Relaxed structures from a DFT study of Al(N(CH3)2)2(acac) adsorbed on Al-terminated RuAl(100)

They can include metastable forms and reference structures, such as a clean host or a free molecule. Learned potentials proposed many of the starting structures, and made any amorphous part.

A slab (Al73C9H19N2O2Ru54), relaxed in rev-vdW-DF2 with the first 72 atoms held:
159
Lattice="12.6974 0 0 0 12.6974 0 0 0 30" pbc="T T F"
Al 0 0 6
Al 4.233 0 6
Al 8.465 0 6
Al 2.116 2.116 6
Al 6.349 2.116 6
Al 10.581 2.116 6
Al 0 4.233 6
Al 4.233 4.233 6
Al 8.465 4.233 6
Al 2.116 6.349 6
Al 6.349 6.349 6
Al 10.581 6.349 6
Al 0 8.465 6
Al 4.233 8.465 6
Al 8.465 8.465 6
Al 2.116 10.581 6
Al 6.349 10.581 6
Al 10.581 10.581 6
Ru 2.116 0 7.496
Ru 6.349 0 7.496
Ru 10.581 0 7.496
Ru 0 2.116 7.496
Ru 4.233 2.116 7.496
Ru 8.465 2.116 7.496
Ru 2.116 4.233 7.496
Ru 6.349 4.233 7.496
Ru 10.581 4.233 7.496
Ru 0 6.349 7.496
Ru 4.233 6.349 7.496
Ru 8.465 6.349 7.496
Ru 2.116 8.465 7.496
Ru 6.349 8.465 7.496
Ru 10.581 8.465 7.496
Ru 0 10.581 7.496
Ru 4.233 10.581 7.496
Ru 8.465 10.581 7.496
Al 0 0 8.993
Al 4.233 0 8.993
Al 8.465 0 8.993
Al 2.116 2.116 8.993
Al 6.349 2.116 8.993
Al 10.581 2.116 8.993
Al 0 4.233 8.993
Al 4.233 4.233 8.993
Al 8.465 4.233 8.993
Al 2.116 6.349 8.993
Al 6.349 6.349 8.993
Al 10.581 6.349 8.993
Al 0 8.465 8.993
Al 4.233 8.465 8.993
Al 8.465 8.465 8.993
Al 2.116 10.581 8.993
Al 6.349 10.581 8.993
Al 10.581 10.581 8.993
Ru 2.116 0 10.489
Ru 6.349 0 10.489
Ru 10.581 0 10.489
Ru 0 2.116 10.489
Ru 4.233 2.116 10.489
Ru 8.465 2.116 10.489
Ru 2.116 4.233 10.489
Ru 6.349 4.233 10.489
Ru 10.581 4.233 10.489
Ru 0 6.349 10.489
Ru 4.233 6.349 10.489
Ru 8.465 6.349 10.489
Ru 2.116 8.465 10.489
Ru 6.349 8.465 10.489
Ru 10.581 8.465 10.489
Ru 0 10.581 10.489
Ru 4.233 10.581 10.489
Ru 8.465 10.581 10.489
Al 8.449 -0.001 11.947
Al 6.354 2.115 11.949
Al 10.564 2.129 11.947
Al 4.243 4.235 11.937
Al 6.356 6.353 11.947
Al 8.463 8.461 11.948
Al 10.582 10.574 11.944
Al 2.128 2.079 11.969
Al 8.486 4.234 11.963
Al 12.685 4.245 11.962
Al 10.589 6.334 11.966
Al 2.106 6.373 11.95
Al 0.003 8.447 11.964
Al 4.229 8.493 11.964
Al 2.125 10.608 12.005
Al 6.323 10.585 11.966
Al 0.033 12.675 11.974
Al 4.205 12.685 12
Ru 12.693 2.106 13.417
Ru 6.334 0.006 13.536
Ru 10.563 0 13.488
Ru 4.236 2.118 13.488
Ru 8.476 2.117 13.52
Ru 6.362 4.245 13.513
Ru 2.107 4.253 13.458
Ru 8.472 6.346 13.53
Ru 4.239 6.36 13.505
Ru 10.574 8.448 13.51
Ru 2.114 8.478 13.535
Ru 6.353 8.465 13.519
Ru 0.001 10.578 13.514
Ru 8.455 10.575 13.516
Ru 10.631 4.217 13.586
Ru 0.004 6.29 13.583
Ru 4.198 10.622 13.611
Ru 2.12 12.688 13.791
Al 6.353 2.137 14.744
Al 4.219 4.229 14.713
Al 12.686 8.443 14.745
Al 10.585 10.575 14.73
Al 8.456 0.001 14.758
Al 12.592 0.024 14.829
Al 10.62 2.095 14.786
Al 2.102 2.224 14.787
Al 8.488 4.225 14.771
Al 2.13 6.346 14.764
Al 10.585 6.338 14.799
Al 6.35 6.351 14.771
Al 4.235 8.476 14.758
Al 8.467 8.465 14.776
Al 6.336 10.581 14.767
Al 4.306 0.101 14.988
Al 0.082 4.085 15.007
Al 2.041 10.508 14.996
Al 2.023 0.146 16.551
O 1.796 2.128 16.607
O 0.104 0.186 16.726
C 0.712 3.101 16.916
N 4.018 0.396 17.016
N 1.852 10.747 17.004
H 3.848 2.537 17.068
H 12.403 10.783 17.088
H 3.804 9.892 17.187
H 4.947 11.185 17.288
H 10.24 12.473 17.347
C 11.954 1.083 17.38
H 5.479 1.893 17.429
H 2.125 4.673 17.414
C 12.238 2.409 17.454
H 0.452 9.22 17.502
C 4.389 1.728 17.559
C 0.556 10.321 17.589
H 2.484 8.847 17.705
C 2.84 9.894 17.703
C 4.875 12.157 17.782
H 5.901 12.562 17.827
C 1.294 4.119 17.886
H 11.519 3.031 17.997
C 10.799 0.414 18.056
H 0.527 4.853 18.181
H 10.107 1.155 18.48
H 4.173 1.774 18.643
H 0.513 10.571 18.666
H 1.686 3.636 18.801
H 2.988 10.201 18.754
H 4.519 12.016 18.817
H 11.153 12.455 18.869

A slab (Al73C9H19N2O2Ru54), relaxed in rev-vdW-DF2 with the first 72 atoms held:
159
Lattice="12.6974 0 0 0 12.6974 0 0 0 30" pbc="T T F"
Al 0 0 6
Al 4.233 0 6
Al 8.465 0 6
Al 2.116 2.116 6
Al 6.349 2.116 6
Al 10.581 2.116 6
Al 0 4.233 6
Al 4.233 4.233 6
Al 8.465 4.233 6
Al 2.116 6.349 6
Al 6.349 6.349 6
Al 10.581 6.349 6
Al 0 8.465 6
Al 4.233 8.465 6
Al 8.465 8.465 6
Al 2.116 10.581 6
Al 6.349 10.581 6
Al 10.581 10.581 6
Ru 2.116 0 7.496
Ru 6.349 0 7.496
Ru 10.581 0 7.496
Ru 0 2.116 7.496
Ru 4.233 2.116 7.496
Ru 8.465 2.116 7.496
Ru 2.116 4.233 7.496
Ru 6.349 4.233 7.496
Ru 10.581 4.233 7.496
Ru 0 6.349 7.496
Ru 4.233 6.349 7.496
Ru 8.465 6.349 7.496
Ru 2.116 8.465 7.496
Ru 6.349 8.465 7.496
Ru 10.581 8.465 7.496
Ru 0 10.581 7.496
Ru 4.233 10.581 7.496
Ru 8.465 10.581 7.496
Al 0 0 8.993
Al 4.233 0 8.993
Al 8.465 0 8.993
Al 2.116 2.116 8.993
Al 6.349 2.116 8.993
Al 10.581 2.116 8.993
Al 0 4.233 8.993
Al 4.233 4.233 8.993
Al 8.465 4.233 8.993
Al 2.116 6.349 8.993
Al 6.349 6.349 8.993
Al 10.581 6.349 8.993
Al 0 8.465 8.993
Al 4.233 8.465 8.993
Al 8.465 8.465 8.993
Al 2.116 10.581 8.993
Al 6.349 10.581 8.993
Al 10.581 10.581 8.993
Ru 2.116 0 10.489
Ru 6.349 0 10.489
Ru 10.581 0 10.489
Ru 0 2.116 10.489
Ru 4.233 2.116 10.489
Ru 8.465 2.116 10.489
Ru 2.116 4.233 10.489
Ru 6.349 4.233 10.489
Ru 10.581 4.233 10.489
Ru 0 6.349 10.489
Ru 4.233 6.349 10.489
Ru 8.465 6.349 10.489
Ru 2.116 8.465 10.489
Ru 6.349 8.465 10.489
Ru 10.581 8.465 10.489
Ru 0 10.581 10.489
Ru 4.233 10.581 10.489
Ru 8.465 10.581 10.489
Al 8.458 0.012 11.949
Al 10.584 2.122 11.95
Al 10.597 10.574 11.944
Al 0.015 0.003 11.955
Al 2.127 2.112 11.962
Al 6.339 2.118 11.966
Al 4.234 4.22 11.97
Al 8.462 4.247 11.963
Al 12.694 4.233 11.952
Al 2.117 6.346 11.955
Al 6.35 6.334 11.958
Al 10.573 6.356 11.965
Al 8.475 8.45 11.966
Al 4.21 8.465 11.96
Al 12.686 8.462 11.964
Al 2.127 10.582 11.959
Al 6.343 10.601 11.952
Al 4.234 12.692 11.98
Ru 6.329 8.475 13.436
Ru 2.149 -0.001 13.545
Ru 10.591 0.009 13.517
Ru 0.003 2.119 13.528
Ru 8.471 2.126 13.521
Ru 2.112 4.226 13.518
Ru 6.345 4.242 13.537
Ru 10.579 4.238 13.531
Ru 12.688 6.347 13.527
Ru 2.123 8.452 13.531
Ru 4.261 10.566 13.546
Ru 8.484 10.572 13.454
Ru 12.694 10.582 13.51
Ru 6.331 12.69 13.546
Ru 4.232 2.068 13.593
Ru 4.23 6.368 13.551
Ru 8.452 6.383 13.569
Ru 10.544 8.469 13.576
Al 2.122 10.563 14.73
Al 8.459 12.676 14.73
Al 2.112 2.112 14.792
Al 6.365 2.114 14.769
Al 10.582 2.12 14.773
Al 0.001 4.234 14.78
Al 4.228 4.225 14.762
Al 8.458 4.253 14.778
Al 2.11 6.343 14.771
Al 6.335 6.405 14.792
Al 10.568 6.354 14.793
Al 12.692 8.471 14.766
Al 6.441 10.563 14.813
Al 10.567 10.594 14.761
Al 0.022 12.692 14.761
Al 4.255 8.494 14.9
Al 8.361 8.521 14.947
Al 4.261 12.583 15.001
O 6.705 10.276 16.686
O 4.533 8.693 16.832
C 7.566 9.052 16.893
N 4.356 12.14 17.026
H 2.321 11.505 17.239
H 6.261 0.356 17.334
H 3.977 6.114 17.286
C 5.42 7.705 17.345
C 6.765 7.916 17.378
H 9.271 10.275 17.426
H 2.586 0.542 17.52
H 4.864 1.454 17.539
Al 5.089 10.353 17.48
C 5.234 0.428 17.722
C 3.023 12.236 17.676
H 7.351 7.116 17.842
C 8.683 9.442 17.85
C 4.715 6.552 17.98
H 9.369 8.592 17.994
H 5.428 5.768 18.272
H 5.242 0.251 18.81
H 8.309 9.756 18.839
H 3.104 12.042 18.759
H 4.167 6.883 18.877
H 3.202 9.142 19.291
N 5.018 10.22 19.281
H 6.814 11.269 19.648
C 3.954 9.541 19.989
C 6.015 10.742 20.19
H 4.334 8.688 20.594
H 3.426 10.217 20.697
H 6.497 9.934 20.783
H 5.582 11.457 20.924

A slab (Al73C9H19N2O2Ru54), relaxed in rev-vdW-DF2 with the first 72 atoms held:
159
Lattice="12.6974 0 0 0 12.6974 0 0 0 30" pbc="T T F"
Al 0 0 6
Al 4.233 0 6
Al 8.465 0 6
Al 2.116 2.116 6
Al 6.349 2.116 6
Al 10.581 2.116 6
Al 0 4.233 6
Al 4.233 4.233 6
Al 8.465 4.233 6
Al 2.116 6.349 6
Al 6.349 6.349 6
Al 10.581 6.349 6
Al 0 8.465 6
Al 4.233 8.465 6
Al 8.465 8.465 6
Al 2.116 10.581 6
Al 6.349 10.581 6
Al 10.581 10.581 6
Ru 2.116 0 7.496
Ru 6.349 0 7.496
Ru 10.581 0 7.496
Ru 0 2.116 7.496
Ru 4.233 2.116 7.496
Ru 8.465 2.116 7.496
Ru 2.116 4.233 7.496
Ru 6.349 4.233 7.496
Ru 10.581 4.233 7.496
Ru 0 6.349 7.496
Ru 4.233 6.349 7.496
Ru 8.465 6.349 7.496
Ru 2.116 8.465 7.496
Ru 6.349 8.465 7.496
Ru 10.581 8.465 7.496
Ru 0 10.581 7.496
Ru 4.233 10.581 7.496
Ru 8.465 10.581 7.496
Al 0 0 8.993
Al 4.233 0 8.993
Al 8.465 0 8.993
Al 2.116 2.116 8.993
Al 6.349 2.116 8.993
Al 10.581 2.116 8.993
Al 0 4.233 8.993
Al 4.233 4.233 8.993
Al 8.465 4.233 8.993
Al 2.116 6.349 8.993
Al 6.349 6.349 8.993
Al 10.581 6.349 8.993
Al 0 8.465 8.993
Al 4.233 8.465 8.993
Al 8.465 8.465 8.993
Al 2.116 10.581 8.993
Al 6.349 10.581 8.993
Al 10.581 10.581 8.993
Ru 2.116 0 10.489
Ru 6.349 0 10.489
Ru 10.581 0 10.489
Ru 0 2.116 10.489
Ru 4.233 2.116 10.489
Ru 8.465 2.116 10.489
Ru 2.116 4.233 10.489
Ru 6.349 4.233 10.489
Ru 10.581 4.233 10.489
Ru 0 6.349 10.489
Ru 4.233 6.349 10.489
Ru 8.465 6.349 10.489
Ru 2.116 8.465 10.489
Ru 6.349 8.465 10.489
Ru 10.581 8.465 10.489
Ru 0 10.581 10.489
Ru 4.233 10.581 10.489
Ru 8.465 10.581 10.489
Al 4.231 0.004 11.948
Al 2.123 2.112 11.947
Al 0.01 4.23 11.937
Al 2.122 6.35 11.949
Al 6.331 6.336 11.947
Al 4.216 8.466 11.947
Al 6.35 10.589 11.944
Al 8.468 0.018 11.964
Al 6.357 2.131 11.966
Al 10.571 2.092 11.95
Al 4.254 4.231 11.963
Al 8.452 4.22 11.962
Al 10.593 6.386 11.969
Al 8.498 8.488 11.974
Al 12.67 8.477 11.999
Al 2.091 10.577 11.966
Al 10.59 10.554 12.005
Al 12.694 12.669 11.964
Ru 8.46 6.359 13.417
Ru 2.12 0 13.519
Ru 6.342 0.017 13.51
Ru 0.007 2.105 13.505
Ru 4.24 2.119 13.53
Ru 2.13 4.22 13.513
Ru 10.572 4.212 13.458
Ru 0.003 6.347 13.488
Ru 4.243 6.348 13.52
Ru 2.102 8.458 13.536
Ru 6.33 8.465 13.488
Ru 4.222 10.587 13.517
Ru 8.466 10.584 13.515
Ru 10.579 12.684 13.535
Ru 8.469 2.175 13.583
Ru 6.398 4.248 13.586
Ru 12.663 10.54 13.611
Ru 10.586 8.474 13.791
Al 8.453 0.022 14.745
Al 12.684 4.236 14.713
Al 2.121 6.328 14.743
Al 6.353 10.587 14.73
Al 4.234 0 14.776
Al 2.117 2.114 14.771
Al 6.353 2.127 14.799
Al 10.595 2.119 14.764
Al 4.256 4.24 14.771
Al 10.566 6.241 14.787
Al 6.388 6.371 14.786
Al 8.36 8.442 14.828
Al 4.224 8.464 14.757
Al 2.104 10.581 14.768
Al 0.003 12.686 14.758
Al 8.546 4.38 15.006
Al 0.074 8.363 14.988
Al 10.507 10.653 14.996
O 10.257 6.337 16.607
Al 10.488 8.317 16.552
O 8.568 8.282 16.726
C 9.171 5.366 16.917
N 12.484 8.061 17.016
N 10.321 10.412 17.004
H 12.309 5.92 17.058
H 8.176 10.387 17.089
H 12.278 11.255 17.185
H 6.006 8.695 17.337
H 0.725 9.965 17.295
H 10.582 3.793 17.417
H 1.241 6.559 17.43
C 7.718 7.386 17.376
C 7.999 6.06 17.451
H 8.93 11.945 17.508
C 0.151 6.726 17.555
C 9.029 10.843 17.591
C 11.316 11.256 17.705
H 10.965 12.305 17.712
H 1.675 8.581 17.823
C 0.65 8.991 17.783
C 9.752 4.348 17.888
H 7.278 5.438 17.991
C 6.561 8.056 18.048
H 8.983 3.615 18.183
H 5.866 7.317 18.469
H 12.627 6.676 18.637
H 8.984 10.59 18.668
H 10.143 4.832 18.803
H 0.298 9.127 18.82
H 11.466 10.944 18.753
H 6.912 8.712 18.862

A slab (Al73C9H19N2O2Ru54), relaxed in rev-vdW-DF2 with the first 72 atoms held:
159
Lattice="12.6974 0 0 0 12.6974 0 0 0 30" pbc="T T F"
Al 0 0 6
Al 4.233 0 6
Al 8.465 0 6
Al 2.116 2.116 6
Al 6.349 2.116 6
Al 10.581 2.116 6
Al 0 4.233 6
Al 4.233 4.233 6
Al 8.465 4.233 6
Al 2.116 6.349 6
Al 6.349 6.349 6
Al 10.581 6.349 6
Al 0 8.465 6
Al 4.233 8.465 6
Al 8.465 8.465 6
Al 2.116 10.581 6
Al 6.349 10.581 6
Al 10.581 10.581 6
Ru 2.116 0 7.496
Ru 6.349 0 7.496
Ru 10.581 0 7.496
Ru 0 2.116 7.496
Ru 4.233 2.116 7.496
Ru 8.465 2.116 7.496
Ru 2.116 4.233 7.496
Ru 6.349 4.233 7.496
Ru 10.581 4.233 7.496
Ru 0 6.349 7.496
Ru 4.233 6.349 7.496
Ru 8.465 6.349 7.496
Ru 2.116 8.465 7.496
Ru 6.349 8.465 7.496
Ru 10.581 8.465 7.496
Ru 0 10.581 7.496
Ru 4.233 10.581 7.496
Ru 8.465 10.581 7.496
Al 0 0 8.993
Al 4.233 0 8.993
Al 8.465 0 8.993
Al 2.116 2.116 8.993
Al 6.349 2.116 8.993
Al 10.581 2.116 8.993
Al 0 4.233 8.993
Al 4.233 4.233 8.993
Al 8.465 4.233 8.993
Al 2.116 6.349 8.993
Al 6.349 6.349 8.993
Al 10.581 6.349 8.993
Al 0 8.465 8.993
Al 4.233 8.465 8.993
Al 8.465 8.465 8.993
Al 2.116 10.581 8.993
Al 6.349 10.581 8.993
Al 10.581 10.581 8.993
Ru 2.116 0 10.489
Ru 6.349 0 10.489
Ru 10.581 0 10.489
Ru 0 2.116 10.489
Ru 4.233 2.116 10.489
Ru 8.465 2.116 10.489
Ru 2.116 4.233 10.489
Ru 6.349 4.233 10.489
Ru 10.581 4.233 10.489
Ru 0 6.349 10.489
Ru 4.233 6.349 10.489
Ru 8.465 6.349 10.489
Ru 2.116 8.465 10.489
Ru 6.349 8.465 10.489
Ru 10.581 8.465 10.489
Ru 0 10.581 10.489
Ru 4.233 10.581 10.489
Ru 8.465 10.581 10.489
Al 0 0.005 11.947
Al 2.115 2.115 11.947
Al 6.349 2.118 11.939
Al 10.582 2.115 11.947
Al 0.001 4.23 11.945
Al 0 8.464 11.949
Al 2.119 10.579 11.945
Al 10.579 10.579 11.945
Al 4.23 12.693 11.946
Al 8.467 12.693 11.946
Al 4.229 4.245 11.953
Al 8.468 4.245 11.953
Al 2.131 6.351 11.954
Al 6.349 6.385 12.001
Al 10.566 6.351 11.954
Al 4.266 8.458 12.003
Al 8.431 8.458 12.003
Al 6.349 10.546 11.979
Ru 2.115 0.004 13.515
Ru 6.349 0.009 13.498
Ru 10.583 0.005 13.515
Ru 0 2.116 13.529
Ru 4.23 2.112 13.522
Ru 8.467 2.113 13.523
Ru 2.111 4.226 13.507
Ru 6.349 4.23 13.487
Ru 10.587 4.226 13.506
Ru 0 6.347 13.508
Ru 2.119 8.466 13.53
Ru 10.58 8.466 13.529
Ru 0 10.586 13.498
Ru 4.231 10.566 13.507
Ru 8.467 10.567 13.506
Ru 4.251 6.37 13.562
Ru 8.447 6.37 13.561
Ru 6.349 8.438 13.866
Al 6.348 2.126 14.748
Al 4.228 4.237 14.747
Al 8.471 4.237 14.747
Al 2.117 6.336 14.747
Al 10.581 6.336 14.746
Al 2.109 10.591 14.747
Al 10.589 10.591 14.747
Al 2.116 2.118 14.772
Al 10.581 2.119 14.772
Al 0 4.237 14.769
Al 0 8.47 14.76
Al 6.349 10.656 14.791
Al 0 12.691 14.767
Al 4.23 12.68 14.751
Al 8.467 12.68 14.751
Al 6.35 6.198 14.953
Al 4.138 8.492 14.971
Al 8.56 8.494 14.97
O 6.356 6.426 16.919
Al 6.351 8.309 16.86
N 4.323 8.571 16.94
N 8.379 8.575 16.939
H 4.555 10.678 17.136
H 8.138 10.682 17.135
H 3.813 6.527 17.235
H 8.903 6.535 17.233
H 5.529 3.879 17.276
H 7.288 3.914 17.281
H 2.893 10.089 17.406
H 9.804 10.101 17.4
H 2.486 7.685 17.545
H 10.225 7.701 17.536
C 9.135 7.526 17.648
C 3.967 9.853 17.568
C 8.731 9.86 17.565
C 3.577 7.517 17.651
C 6.4 4.224 17.875
C 6.372 5.687 18.062
H 3.817 7.513 18.729
H 8.899 7.521 18.726
O 6.35 8.578 18.704
H 4.154 9.821 18.655
H 8.547 9.827 18.652
H 6.409 3.696 18.836
C 6.37 6.276 19.323
C 6.36 7.648 19.62
H 6.382 5.587 20.167
C 6.36 8.139 21.035
H 5.471 8.765 21.218
H 7.237 8.784 21.211
H 6.372 7.317 21.761
